Relaxed structures from a DFT study of gaseous ZnMe(CH2Ph); name: (benzyl)(methyl)zinc

They can include metastable forms and fragments. An ion may have rearranged or come apart. Learned potentials proposed many of the starting structures.

The neutral form of ZnMe(CH2Ph) (8 C, 10 H and 1 Zn atoms, singlet), relaxed in ωB97X-D3(BJ):
19
pbc="F F F"
Zn 1.48 -0.437 1.708
C 3.227 -1.282 1.686
H 3.298 -2.077 2.446
H 4.028 -0.552 1.892
H 3.437 -1.738 0.704
C -0.48 1.481 -0.613
C -0.897 1.467 -1.945
C -1.622 0.385 -2.447
C -1.928 -0.68 -1.598
C -1.51 -0.664 -0.267
C -0.779 0.417 0.256
C -0.286 0.41 1.677
H 0.086 2.337 -0.232
H -0.653 2.312 -2.596
H -1.949 0.373 -3.491
H -2.499 -1.534 -1.975
H -1.759 -1.506 0.388
H -0.215 1.436 2.074
H -0.978 -0.147 2.331

The cation of ZnMe(CH2Ph) (8 C, 10 H and 1 Zn atoms, charge +1, doublet), relaxed in ωB97X-D3(BJ):
19
pbc="F F F"
Zn -0.524 -1.651 -1.184
C -0.348 -1.871 -3.09
H -1.006 -1.159 -3.609
H -0.632 -2.896 -3.371
H 0.694 -1.689 -3.391
C 1.197 0.025 1.163
C 1.713 1.302 1.221
C 0.856 2.415 1.089
C -0.532 2.239 0.903
C -1.064 0.969 0.842
C -0.215 -0.184 0.98
C -0.752 -1.501 0.895
H 1.852 -0.845 1.275
H 2.784 1.455 1.374
H 1.271 3.425 1.136
H -1.183 3.112 0.814
H -2.14 0.823 0.708
H -0.135 -2.341 1.241
H -1.838 -1.629 1.004

The anion of ZnMe(CH2Ph) (8 C, 10 H and 1 Zn atoms, charge -1, doublet), relaxed in ωB97X-D3(BJ):
19
pbc="F F F"
Zn 1.961 -1.637 0.85
C 0.351 -2.726 1.413
H 0.511 -3.284 2.352
H 0.103 -3.463 0.624
H -0.531 -2.069 1.54
C 0.446 1.693 0.243
C -0.817 2.276 0.356
C -1.924 1.721 -0.294
C -1.735 0.561 -1.056
C -0.475 -0.022 -1.168
C 0.663 0.525 -0.526
C 1.981 -0.133 -0.586
H 1.298 2.143 0.764
H -0.937 3.181 0.963
H -2.915 2.177 -0.204
H -2.587 0.101 -1.569
H -0.353 -0.938 -1.756
H 2.816 0.558 -0.406
H 2.142 -0.664 -1.54

The neutral form of Zn(CH2Ph) (7 C, 7 H and 1 Zn atoms, doublet), relaxed in ωB97X-D3(BJ):
15
pbc="F F F"
Zn 1.769 -1.241 2.655
C -0.977 -0.655 0.27
C -1.279 -0.799 -1.083
C -0.504 -0.157 -2.052
C 0.575 0.633 -1.648
C 0.876 0.776 -0.294
C 0.104 0.139 0.695
C 0.448 0.263 2.14
H -1.593 -1.162 1.02
H -2.129 -1.418 -1.385
H -0.74 -0.27 -3.114
H 1.188 1.145 -2.395
H 1.722 1.401 0.01
H -0.422 0.138 2.801
H 0.96 1.207 2.38

The cation of Zn(CH2Ph) (7 C, 7 H and 1 Zn atoms, charge +1, singlet), relaxed in ωB97X-D3(BJ):
15
pbc="F F F"
Zn 1.76 -1.176 2.769
C -0.983 -0.671 0.272
C -1.298 -0.8 -1.075
C -0.516 -0.153 -2.039
C 0.579 0.632 -1.656
C 0.899 0.765 -0.311
C 0.116 0.12 0.671
C 0.417 0.301 2.089
H -1.596 -1.173 1.028
H -2.156 -1.404 -1.381
H -0.764 -0.257 -3.098
H 1.179 1.143 -2.414
H 1.751 1.383 -0.01
H -0.399 0.104 2.796
H 1.011 1.185 2.359

The anion of Zn(CH2Ph) (7 C, 7 H and 1 Zn atoms, charge -1, singlet), relaxed in ωB97X-D3(BJ):
15
pbc="F F F"
Zn 1.852 -1.389 2.535
C -0.999 -0.625 0.276
C -1.263 -0.81 -1.078
C -0.486 -0.185 -2.063
C 0.578 0.624 -1.64
C 0.848 0.815 -0.288
C 0.061 0.21 0.735
C 0.387 0.34 2.134
H -1.625 -1.129 1.021
H -2.097 -1.458 -1.374
H -0.695 -0.334 -3.127
H 1.213 1.12 -2.385
H 1.687 1.454 0.009
H -0.434 0.137 2.838
H 0.972 1.23 2.409
